Relaxed crystal structures

Sr2YTaO6 (Fm-3m), relaxed in r2SCAN:
{"group": "Fm-3m", "cell": {"a": 8.344}, "sites": [["Sr", "8c", 0.25, 0.25, 0.25], ["Y", "4a", 0, 0, 0], ["Ta", "4b", 0.5, 0.5, 0.5], ["O", "24e", 0.2631, 0, 0]]}

Sr2GaTaO6 (P4/mcc), relaxed in r2SCAN:
{"group": "P4/mcc", "cell": {"a": 5.561, "c": 7.983}, "sites": [["Sr", "4f", 0, 0.5, 0.25], ["Ta", "2b", 0, 0, 0], ["Ga", "2d", 0.5, 0.5, 0], ["O", "2a", 0, 0, 0.25], ["O", "2c", 0.5, 0.5, 0.25], ["O", "8m", 0.2167, 0.2774, 0]]}

Sr2GaTaO6 (I4/m), relaxed in PBE0:
{"group": "I4/m", "cell": {"a": 5.556, "c": 7.921}, "sites": [["Sr", "4d", 0, 0.5, 0.25], ["Ga", "2a", 0, 0, 0], ["Ta", "2b", 0, 0, 0.5], ["O", "4e", 0, 0, 0.2506], ["O", "8h", 0.2215, 0.2792, 0]]}

NaSrHfTaO6 (Pc), relaxed in r2SCAN:
{"group": "Pc", "cell": {"a": 5.644, "b": 5.675, "c": 9.785, "beta": 125.18}, "sites": [["Sr", "2a", 0.254, 0.772, 0.75], ["Na", "2a", 0.7462, 0.7324, 0.2497], ["Hf", "2a", 0.0004, 0.7485, 0.0004], ["Ta", "2a", 0.4994, 0.7484, 0.4996], ["O", "2a", 0.1901, 0.7602, 0.2558], ["O", "2a", 0.8034, 0.7389, 0.7445], ["O", "2a", 0.2567, 0.4653, 0.0315], ["O", "2a", 0.7413, 0.0355, 0.9677], ["O", "2a", 0.3184, 0.9752, 0.033], ["O", "2a", 0.6819, 0.5243, 0.9685]]}

SrLaMgTaO6 (P21), relaxed in r2SCAN:
{"group": "P2_1", "cell": {"a": 5.629, "b": 5.651, "c": 9.769, "beta": 125.16}, "sites": [["Sr", "2a", 0.2566, 0.025, 0.4991], ["La", "2a", 0.7469, 0.9693, 0.0003], ["Mg", "2a", -0.0012, -0.0009, 0.7494], ["Ta", "2a", 0.5025, 0.0002, 0.2553], ["O", "2a", 0.1789, 0.0176, 0.0049], ["O", "2a", 0.8079, 0.9877, 0.4932], ["O", "2a", 0.2712, 0.7135, 0.7961], ["O", "2a", 0.7503, 0.2896, 0.7236], ["O", "2a", 0.3333, 0.2269, 0.7973], ["O", "2a", 0.679, 0.7805, 0.7218]]}
